Relaxed structures: HfNb2B4

In HfNb2B4, a fraction x of the Hf atoms was replaced by Ta. Every composition used one cell of 14 atoms with 2 of these sites, and the atoms and the lattice relaxed.

HfNb2B4 (Immm), relaxed in PBEsol (GPAW):
{"group": "Immm", "cell": {"a": 3.147, "b": 3.336, "c": 14.095}, "sites": [["B", "4i", 0, 0, 0.4349], ["B", "4j", 0, 0.5, 0.1337], ["Hf", "2a", 0, 0, 0], ["Nb", "4j", 0, 0.5, 0.314]]}

HfNb2B4 (Immm), relaxed in OFR2 (VASP):
{"group": "Immm", "cell": {"a": 3.157, "b": 3.346, "c": 14.133}, "sites": [["B", "4i", 0, 0, 0.4352], ["B", "4j", 0, 0.5, 0.1338], ["Hf", "2a", 0, 0, 0], ["Nb", "4j", 0, 0.5, 0.314]]}

HfTaNb4B8 (C2/m), relaxed in PBEsol (GPAW):
{"group": "C2/m", "cell": {"a": 4.556, "b": 14.04, "c": 4.557, "beta": 93.03}, "sites": [["B", "4g", 0, 0.4353, 0], ["B", "4h", 0, 0.0646, 0.5], ["B", "8j", 0.2492, 0.133, 0.7506], ["Hf", "2d", 0, 0.5, 0.5], ["Nb", "8j", 0.2496, 0.1857, 0.25], ["Ta", "2a", 0, 0, 0]]}

HfTaNb4B8 (C2/m), relaxed in OFR2 (VASP):
{"group": "C2/m", "cell": {"a": 4.572, "b": 14.078, "c": 4.572, "beta": 93.01}, "sites": [["B", "4g", 0, 0.4355, 0], ["B", "4h", 0, 0.0644, 0.5], ["B", "8j", 0.2494, 0.1332, 0.7504], ["Hf", "2d", 0, 0.5, 0.5], ["Nb", "8j", 0.2496, 0.1857, 0.25], ["Ta", "2a", 0, 0, 0]]}

TaNb2B4 (Immm), relaxed in r2SCAN (VASP):
{"group": "Immm", "cell": {"a": 3.14, "b": 3.296, "c": 14.076}, "sites": [["B", "4i", 0, 0, 0.4359], ["B", "4j", 0, 0.5, 0.1319], ["Nb", "4j", 0, 0.5, 0.315], ["Ta", "2a", 0, 0, 0]]}

TaNb2B4 (Immm), relaxed in PBEsol (GPAW):
{"group": "Immm", "cell": {"a": 3.126, "b": 3.274, "c": 14.002}, "sites": [["B", "4i", 0, 0, 0.4357], ["B", "4j", 0, 0.5, 0.1323], ["Nb", "4j", 0, 0.5, 0.3147], ["Ta", "2a", 0, 0, 0]]}

TaNb2B4 (Immm), relaxed in OFR2 (VASP):
{"group": "Immm", "cell": {"a": 3.138, "b": 3.285, "c": 14.043}, "sites": [["B", "4i", 0, 0, 0.4358], ["B", "4j", 0, 0.5, 0.1326], ["Nb", "4j", 0, 0.5, 0.3147], ["Ta", "2a", 0, 0, 0]]}
